Relaxed structures: P-6m2 WC(10-10) on Pbcn W2C(101)

10 cells of WC(10-10) on 2 of W2C(101), with [1-210] along [010]; the film is strained by +4.4% and −1.1% in the plane and −0.9% along its normal. The learned potential PET-MAD placed the film on the substrate, for up to three pairs of terminations. DFT then relaxed up to 6 Å on each side of the interface, with the rest of the substrate held and the rest of the film rigid, and the same atoms of each slab alone.

The interface (78 C and 106 W atoms), relaxed in r2SCAN+rVV10:
184
Lattice="6.063 0 0 0 14.0163 0 0 0 38.4" pbc="T T F"
C 2.153 1.504 7.584
C 2.153 8.512 7.584
W 3.8 2.775 7.731
W 3.8 9.783 7.731
W 0.66 2.984 7.811
C 0.709 5.002 7.805
W 0.66 9.992 7.811
C 0.709 12.01 7.805
W 0.856 6.998 8.242
W 0.856 14.007 8.242
W 3.634 0.186 8.359
W 3.634 7.194 8.359
W 2.312 4.924 9.228
W 2.312 11.932 9.228
W 5.313 4.869 9.368
W 5.313 11.877 9.368
C 3.771 3.426 9.623
C 5.327 6.933 9.604
C 3.771 10.434 9.623
C 5.327 13.941 9.604
W 2.248 1.967 9.904
W 5.353 2.012 9.857
W 2.248 8.975 9.904
W 5.353 9.02 9.857
W 0.76 6.766 11.097
W 3.778 6.793 11.059
W 0.76 13.774 11.097
W 3.778 13.801 11.059
C 2.295 5.332 11.325
C 2.295 12.34 11.325
C 0.743 1.848 11.389
C 0.743 8.856 11.389
W 0.746 3.945 11.614
W 0.746 10.954 11.614
W 3.785 3.887 11.661
W 3.785 10.895 11.661
W 2.287 1.732 12.801
W 5.318 1.69 12.848
W 2.287 8.741 12.801
W 5.318 8.698 12.848
C 3.766 0.271 13.107
C 5.329 3.775 13.107
C 3.766 7.279 13.107
C 5.329 10.784 13.107
W 2.287 5.818 13.414
W 5.318 5.861 13.367
W 2.287 12.826 13.414
W 5.318 12.869 13.367
W 3.737 3.648 14.473
W 3.774 10.608 14.54
W 0.733 3.615 14.588
W 0.737 10.589 14.621
C 0.723 12.695 14.833
C 2.266 2.169 14.857
C 0.729 5.707 14.866
C 2.284 9.173 14.949
W 0.689 0.786 15.11
W 0.719 7.802 15.141
W 3.768 0.709 15.177
W 3.797 7.729 15.184
W 2.372 12.549 16.103
W 2.31 5.542 16.26
W 5.3 5.549 16.348
W 5.372 12.6 16.376
C 3.784 4.067 16.456
C 3.826 11.099 16.556
C 5.278 0.605 16.725
C 5.341 7.618 16.723
W 5.369 2.664 16.775
W 2.271 2.59 16.887
W 5.399 9.729 16.889
W 2.361 9.579 17.061
C 2.308 13.156 17.979
W 3.715 7.414 18.097
W 0.821 7.557 18.197
W 0.744 0.508 18.281
W 3.727 0.586 18.303
W 0.697 4.558 18.401
C 2.301 5.948 18.373
C 0.695 2.539 18.456
W 3.7 4.251 18.536
W 3.721 11.718 18.535
W 0.803 11.768 18.455
C 0.69 9.668 18.584
C 0.709 2.033 19.926
C 3.747 2.091 19.941
C 0.723 10.326 20.032
C 0.723 13.228 20.037
C 3.784 13.257 20.087
C 3.78 7.66 20.181
C 3.767 10.474 20.194
C 0.736 7.635 20.255
C 0.723 4.837 20.389
C 3.767 4.844 20.45
W 5.272 0.649 20.817
W 2.255 0.655 20.834
W 2.239 3.462 20.938
W 5.258 3.458 20.929
W 2.285 9.027 20.902
W 5.269 9.021 20.904
W 2.264 11.834 20.925
W 5.284 11.834 20.899
W 2.255 6.243 20.961
W 5.284 6.245 20.956
C 5.28 2.026 22.541
C 5.284 13.262 22.546
C 2.246 2.027 22.55
C 2.246 4.845 22.629
C 5.281 4.842 22.63
C 2.256 7.648 22.584
C 5.287 7.648 22.585
C 2.249 10.439 22.576
C 5.288 10.44 22.566
C 2.251 13.265 22.555
W 0.734 0.637 23.369
W 3.766 0.636 23.373
W 0.732 3.435 23.407
W 3.765 3.433 23.402
W 0.735 6.247 23.413
W 3.767 6.244 23.412
W 0.739 9.048 23.392
W 3.768 9.049 23.388
W 0.735 11.852 23.385
W 3.769 11.854 23.391
C 0.737 2.038 25.067
C 3.769 2.038 25.067
C 0.737 4.841 25.067
C 3.769 4.841 25.067
C 0.737 7.645 25.067
C 3.769 7.645 25.067
C 0.737 10.448 25.067
C 3.769 10.448 25.067
C 0.737 13.251 25.067
C 3.769 13.251 25.067
W 2.25 0.638 25.887
W 5.281 0.638 25.887
W 2.25 3.442 25.887
W 5.281 3.442 25.887
W 2.25 6.245 25.887
W 5.281 6.245 25.887
W 2.25 9.048 25.887
W 5.281 9.048 25.887
W 2.25 11.851 25.887
W 5.281 11.851 25.887
C 2.248 2.039 27.557
C 5.28 2.039 27.557
C 2.248 4.842 27.557
C 5.28 4.842 27.557
C 2.248 7.646 27.557
C 5.28 7.646 27.557
C 2.248 10.449 27.557
C 5.28 10.449 27.557
C 2.248 13.252 27.557
C 5.28 13.252 27.557
W 0.732 0.64 28.398
W 3.764 0.64 28.398
W 0.732 3.443 28.398
W 3.764 3.443 28.398
W 0.732 6.246 28.398
W 3.764 6.246 28.398
W 0.732 9.049 28.398
W 3.764 9.049 28.398
W 0.732 11.853 28.398
W 3.764 11.853 28.398
C 0.725 2.039 30.106
C 3.757 2.039 30.106
C 0.725 4.842 30.106
C 3.757 4.842 30.106
C 0.725 7.645 30.106
C 3.757 7.645 30.106
C 0.725 10.448 30.106
C 3.757 10.448 30.106
C 0.725 13.252 30.106
C 3.757 13.252 30.106
W 2.241 0.637 30.789
W 5.272 0.637 30.789
W 2.241 3.441 30.789
W 5.272 3.441 30.789
W 2.241 6.244 30.789
W 5.272 6.244 30.789
W 2.241 9.047 30.789
W 5.272 9.047 30.789
W 2.241 11.85 30.789
W 5.272 11.85 30.789

The strained slab of P-6m2 WC(10-10) alone (50 C and 50 W atoms), relaxed in r2SCAN+rVV10:
100
Lattice="6.063 0 0 0 14.0163 0 0 0 24" pbc="T T F"
C 0.729 2.039 6.758
C 3.76 2.039 6.758
C 0.729 4.843 6.758
C 3.76 4.843 6.758
C 0.729 7.646 6.758
C 3.76 7.646 6.758
C 0.729 10.449 6.758
C 3.76 10.449 6.758
C 0.729 13.252 6.758
C 3.76 13.252 6.758
W 2.244 0.638 7.334
W 5.276 0.638 7.334
W 2.244 3.441 7.334
W 5.276 3.441 7.334
W 2.244 6.245 7.334
W 5.276 6.245 7.334
W 2.244 9.048 7.334
W 5.276 9.048 7.334
W 2.244 11.851 7.334
W 5.276 11.851 7.334
C 2.245 2.039 9.039
C 5.276 2.039 9.039
C 2.245 4.843 9.039
C 5.276 4.843 9.039
C 2.245 7.646 9.039
C 5.276 7.646 9.039
C 2.245 10.449 9.039
C 5.276 10.449 9.039
C 2.245 13.252 9.039
C 5.276 13.252 9.039
W 0.729 0.638 9.844
W 3.76 0.638 9.844
W 0.729 3.441 9.844
W 3.76 3.441 9.844
W 0.729 6.245 9.844
W 3.76 6.245 9.844
W 0.729 9.048 9.844
W 3.76 9.048 9.844
W 0.729 11.851 9.844
W 3.76 11.851 9.844
C 0.73 2.039 11.515
C 3.762 2.039 11.515
C 0.73 4.842 11.515
C 3.762 4.842 11.515
C 0.73 7.646 11.515
C 3.762 7.646 11.515
C 0.73 10.449 11.515
C 3.762 10.449 11.515
C 0.73 13.252 11.515
C 3.762 13.252 11.515
W 2.243 0.639 12.335
W 5.274 0.639 12.335
W 2.243 3.443 12.335
W 5.274 3.443 12.335
W 2.243 6.246 12.335
W 5.274 6.246 12.335
W 2.243 9.049 12.335
W 5.274 9.049 12.335
W 2.243 11.852 12.335
W 5.274 11.852 12.335
C 2.241 2.04 14.005
C 5.273 2.04 14.005
C 2.241 4.843 14.005
C 5.273 4.843 14.005
C 2.241 7.646 14.005
C 5.273 7.646 14.005
C 2.241 10.45 14.005
C 5.273 10.45 14.005
C 2.241 13.253 14.005
C 5.273 13.253 14.005
W 0.725 0.64 14.846
W 3.757 0.64 14.846
W 0.725 3.444 14.846
W 3.757 3.444 14.846
W 0.725 6.247 14.846
W 3.757 6.247 14.846
W 0.725 9.05 14.846
W 3.757 9.05 14.846
W 0.725 11.854 14.846
W 3.757 11.854 14.846
C 0.718 2.04 16.554
C 3.75 2.04 16.554
C 0.718 4.843 16.554
C 3.75 4.843 16.554
C 0.718 7.646 16.554
C 3.75 7.646 16.554
C 0.718 10.449 16.554
C 3.75 10.449 16.554
C 0.718 13.253 16.554
C 3.75 13.253 16.554
W 2.234 0.638 17.237
W 5.265 0.638 17.237
W 2.234 3.442 17.237
W 5.265 3.442 17.237
W 2.234 6.245 17.237
W 5.265 6.245 17.237
W 2.234 9.048 17.237
W 5.265 9.048 17.237
W 2.234 11.851 17.237
W 5.265 11.851 17.237

The interface (78 C and 106 W atoms), relaxed in r2SCAN+rVV10:
184
Lattice="6.063 0 0 0 14.0163 0 0 0 38.4" pbc="T T F"
C 2.151 1.391 7.425
C 2.151 8.399 7.425
W 0.808 2.894 7.639
C 0.673 4.933 7.576
W 0.808 9.902 7.639
C 0.673 11.941 7.576
W 0.758 6.919 7.977
W 0.758 13.927 7.977
W 3.597 0.171 8.131
W 3.597 7.179 8.131
W 2.331 4.923 9.034
W 2.331 11.931 9.034
C 3.792 3.446 9.234
W 5.308 4.829 9.164
C 3.792 10.454 9.234
W 5.308 11.837 9.164
C 5.316 6.939 9.364
C 5.316 13.947 9.364
W 5.318 2.058 9.547
W 5.318 9.066 9.547
W 2.308 2.037 9.579
W 2.308 9.045 9.579
W 0.769 6.781 10.843
W 3.797 6.783 10.795
W 0.769 13.789 10.843
W 3.797 13.791 10.795
C 0.747 1.851 11.074
C 2.289 5.332 11.084
C 0.747 8.859 11.074
C 2.289 12.34 11.084
W 0.733 3.931 11.348
W 0.733 10.939 11.348
W 3.775 3.883 11.414
W 3.775 10.891 11.414
W 2.287 1.732 12.533
W 2.287 8.741 12.533
W 5.318 1.69 12.58
W 5.318 8.698 12.58
C 3.766 0.271 12.839
C 5.329 3.775 12.839
C 3.766 7.279 12.839
C 5.329 10.784 12.839
W 2.287 5.818 13.146
W 5.318 5.861 13.098
W 2.287 12.826 13.146
W 5.318 12.869 13.098
W 3.747 3.658 14.212
W 0.717 3.622 14.289
W 0.752 10.63 14.326
W 3.822 10.641 14.278
C 2.262 2.127 14.504
C 2.307 9.167 14.507
C 0.732 5.702 14.598
C 0.752 12.731 14.621
W 0.709 7.787 14.848
W 0.585 0.801 14.868
W 3.816 7.729 14.936
W 3.785 0.692 14.966
W 5.294 5.51 16.04
W 2.369 12.553 16.001
W 2.257 5.631 16.095
C 3.752 4.142 16.241
W 5.44 12.549 16.2
W 2.155 2.853 16.412
C 5.351 7.58 16.441
C 3.881 11.153 16.366
W 2.297 9.738 16.464
C 5.31 0.536 16.625
W 5.224 2.639 16.617
W 5.363 9.695 16.681
C 0.679 2.544 17.891
W 3.919 7.221 17.96
W 0.775 7.398 17.967
C 0.842 9.464 17.989
C 2.32 12.983 17.975
C 2.258 5.926 18.236
W 3.932 0.242 18.352
W 0.749 0.355 18.398
W 0.639 4.527 18.362
W 3.773 4.499 18.442
W 0.873 11.53 18.506
W 3.858 11.542 18.525
W 2.483 2.224 18.801
W 2.698 9.282 18.908
C 0.825 13.023 20.112
C 3.911 13.028 20.145
C 0.808 7.494 20.249
C 3.77 7.552 20.219
C 0.91 1.75 20.317
C 3.926 1.767 20.309
C 3.913 10.306 20.344
C 0.795 4.658 20.392
C 0.913 10.258 20.369
C 3.849 4.668 20.46
W 5.414 0.435 20.976
W 5.36 6.079 21
W 5.374 8.843 21.046
W 5.408 11.639 21.016
W 2.383 0.412 21.061
W 5.376 3.271 21.055
W 2.319 6.06 21.059
W 2.379 11.645 21.065
W 2.348 3.261 21.155
W 2.298 8.84 21.269
C 5.396 1.844 22.707
C 5.376 4.65 22.724
C 5.365 7.454 22.705
C 5.39 10.252 22.732
C 2.361 13.053 22.732
C 5.393 13.056 22.689
C 2.364 1.826 22.752
C 2.34 4.677 22.777
C 2.332 7.404 22.787
C 2.356 10.288 22.803
W 0.841 0.439 23.544
W 3.878 0.439 23.543
W 0.825 3.244 23.558
W 3.875 3.244 23.559
W 0.821 6.048 23.555
W 3.862 6.048 23.553
W 0.805 8.852 23.581
W 3.883 8.851 23.571
W 0.837 11.662 23.557
W 3.878 11.66 23.557
C 0.836 1.844 25.231
C 3.867 1.844 25.231
C 0.836 4.647 25.231
C 3.867 4.647 25.231
C 0.836 7.45 25.231
C 3.867 7.45 25.231
C 0.836 10.253 25.231
C 3.867 10.253 25.231
C 0.836 13.057 25.231
C 3.867 13.057 25.231
W 2.348 0.444 26.051
W 5.38 0.444 26.051
W 2.348 3.247 26.051
W 5.38 3.247 26.051
W 2.348 6.051 26.051
W 5.38 6.051 26.051
W 2.348 8.854 26.051
W 5.38 8.854 26.051
W 2.348 11.657 26.051
W 5.38 11.657 26.051
C 2.347 1.845 27.721
C 5.378 1.845 27.721
C 2.347 4.648 27.721
C 5.378 4.648 27.721
C 2.347 7.451 27.721
C 5.378 7.451 27.721
C 2.347 10.254 27.721
C 5.378 10.254 27.721
C 2.347 13.058 27.721
C 5.378 13.058 27.721
W 0.831 0.445 28.562
W 3.862 0.445 28.562
W 0.831 3.248 28.562
W 3.862 3.248 28.562
W 0.831 6.052 28.562
W 3.862 6.052 28.562
W 0.831 8.855 28.562
W 3.862 8.855 28.562
W 0.831 11.658 28.562
W 3.862 11.658 28.562
C 0.824 1.844 30.27
C 3.855 1.844 30.27
C 0.824 4.647 30.27
C 3.855 4.647 30.27
C 0.824 7.451 30.27
C 3.855 7.451 30.27
C 0.824 10.254 30.27
C 3.855 10.254 30.27
C 0.824 13.057 30.27
C 3.855 13.057 30.27
W 2.339 0.443 30.953
W 5.371 0.443 30.953
W 2.339 3.246 30.953
W 5.371 3.246 30.953
W 2.339 6.05 30.953
W 5.371 6.05 30.953
W 2.339 8.853 30.953
W 5.371 8.853 30.953
W 2.339 11.656 30.953
W 5.371 11.656 30.953

The interface (78 C and 106 W atoms), relaxed in r2SCAN+rVV10:
184
Lattice="6.063 0 0 0 14.0163 0 0 0 38.4" pbc="T T F"
W 2.565 5.11 7.348
W 2.565 12.118 7.348
C 2.232 1.536 8.14
C 2.232 8.544 8.14
W 3.74 2.931 8.152
C 0.724 5.04 8.186
W 3.74 9.939 8.152
C 0.724 12.048 8.186
W 0.682 2.938 8.252
W 0.682 9.946 8.252
W 0.874 0.052 8.747
W 3.622 0.082 8.73
W 0.874 7.06 8.747
W 3.622 7.09 8.73
W 2.29 4.843 9.839
W 5.388 4.824 9.775
W 5.388 11.832 9.775
W 2.29 11.851 9.839
C 3.818 3.395 10.118
C 5.292 6.902 10.05
C 3.818 10.403 10.118
C 5.292 13.91 10.05
W 5.374 1.988 10.331
W 5.374 8.996 10.331
W 2.283 1.952 10.42
W 2.283 8.96 10.42
W 3.779 6.801 11.533
W 3.779 13.809 11.533
W 0.74 6.759 11.567
W 0.74 13.767 11.567
C 0.743 1.841 11.869
C 2.298 5.354 11.885
C 0.743 8.849 11.869
C 2.298 12.362 11.885
W 0.746 3.939 12.115
W 0.746 10.947 12.115
W 3.793 3.882 12.158
W 3.793 10.89 12.158
W 2.287 1.732 13.296
W 5.318 1.69 13.344
W 2.287 8.741 13.296
W 5.318 8.698 13.344
C 3.766 0.271 13.603
C 5.329 3.775 13.603
C 3.766 7.279 13.603
C 5.329 10.784 13.603
W 5.325 12.863 13.83
W 2.281 5.816 13.921
W 5.32 5.859 13.859
W 2.269 12.848 13.896
W 3.728 3.662 15.035
W 3.762 10.634 15.023
W 0.713 3.616 15.12
W 0.706 10.619 15.122
C 0.725 12.711 15.339
C 2.25 2.199 15.405
C 0.753 5.701 15.375
C 2.266 9.208 15.379
W 3.759 0.747 15.621
W 0.707 0.791 15.569
W 0.75 7.783 15.643
W 3.785 7.756 15.653
W 2.365 12.534 16.733
W 5.272 5.526 16.786
W 5.243 12.533 16.765
W 2.368 5.613 16.897
C 5.24 0.584 17.116
C 3.785 4.107 17.149
C 5.284 7.586 17.118
C 3.788 11.078 17.143
W 5.309 2.691 17.252
W 5.31 9.68 17.299
W 2.314 9.621 17.435
W 2.359 2.624 17.47
W 3.574 0.447 18.491
W 0.691 0.525 18.524
W 0.694 7.425 18.609
W 3.73 7.556 18.565
W 0.739 4.639 18.734
W 0.787 11.557 18.662
C 2.189 13.053 18.763
C 0.62 2.604 18.91
C 2.654 5.851 19.029
C 0.668 9.497 18.953
C 3.527 6.02 20.243
C 0.614 3.174 20.336
C 0.546 6.037 20.315
C 0.627 8.825 20.313
C 3.623 8.79 20.316
C 3.637 3.219 20.446
C 3.689 0.43 20.526
C 0.6 0.437 20.564
C 0.6 11.596 20.645
C 3.656 11.593 20.621
W 2.136 4.597 21.136
W 5.097 4.582 21.087
W 2.122 7.437 21.146
W 5.115 7.418 21.086
W 2.162 1.796 21.163
W 5.143 1.797 21.174
W 2.156 10.239 21.165
W 5.124 10.218 21.154
W 2.142 13.018 21.159
W 5.152 13.01 21.179
C 2.134 0.408 22.835
C 5.156 0.406 22.847
C 2.121 3.21 22.812
C 5.156 3.213 22.805
C 2.113 6.013 22.802
C 5.132 6.008 22.775
C 2.124 8.806 22.816
C 5.146 8.801 22.791
C 2.131 11.618 22.846
C 5.152 11.612 22.85
W 0.61 1.808 23.636
W 3.639 1.81 23.637
W 0.599 4.612 23.612
W 3.639 4.614 23.626
W 0.599 7.41 23.616
W 3.637 7.409 23.626
W 0.607 10.21 23.635
W 3.64 10.208 23.636
W 0.612 13.018 23.644
W 3.641 13.02 23.645
C 0.607 0.403 25.303
C 3.638 0.403 25.303
C 0.607 3.206 25.303
C 3.638 3.206 25.303
C 0.607 6.009 25.303
C 3.638 6.009 25.303
C 0.607 8.813 25.303
C 3.638 8.813 25.303
C 0.607 11.616 25.303
C 3.638 11.616 25.303
W 2.119 1.806 26.124
W 5.151 1.806 26.124
W 2.119 4.61 26.124
W 5.151 4.61 26.124
W 2.119 7.413 26.124
W 5.151 7.413 26.124
W 2.119 10.216 26.124
W 5.151 10.216 26.124
W 2.119 13.02 26.124
W 5.151 13.02 26.124
C 2.118 0.404 27.794
C 5.15 0.404 27.794
C 2.118 3.207 27.794
C 5.15 3.207 27.794
C 2.118 6.01 27.794
C 5.15 6.01 27.794
C 2.118 8.814 27.794
C 5.15 8.814 27.794
C 2.118 11.617 27.794
C 5.15 11.617 27.794
W 0.602 1.808 28.635
W 3.634 1.808 28.635
W 0.602 4.611 28.635
W 3.634 4.611 28.635
W 0.602 7.414 28.635
W 3.634 7.414 28.635
W 0.602 10.217 28.635
W 3.634 10.217 28.635
W 0.602 13.021 28.635
W 3.634 13.021 28.635
C 0.595 0.404 30.343
C 3.627 0.404 30.343
C 0.595 3.207 30.343
C 3.627 3.207 30.343
C 0.595 6.01 30.343
C 3.627 6.01 30.343
C 0.595 8.813 30.343
C 3.627 8.813 30.343
C 0.595 11.617 30.343
C 3.627 11.617 30.343
W 2.11 1.805 31.026
W 5.142 1.805 31.026
W 2.11 4.609 31.026
W 5.142 4.609 31.026
W 2.11 7.412 31.026
W 5.142 7.412 31.026
W 2.11 10.215 31.026
W 5.142 10.215 31.026
W 2.11 13.018 31.026
W 5.142 13.018 31.026
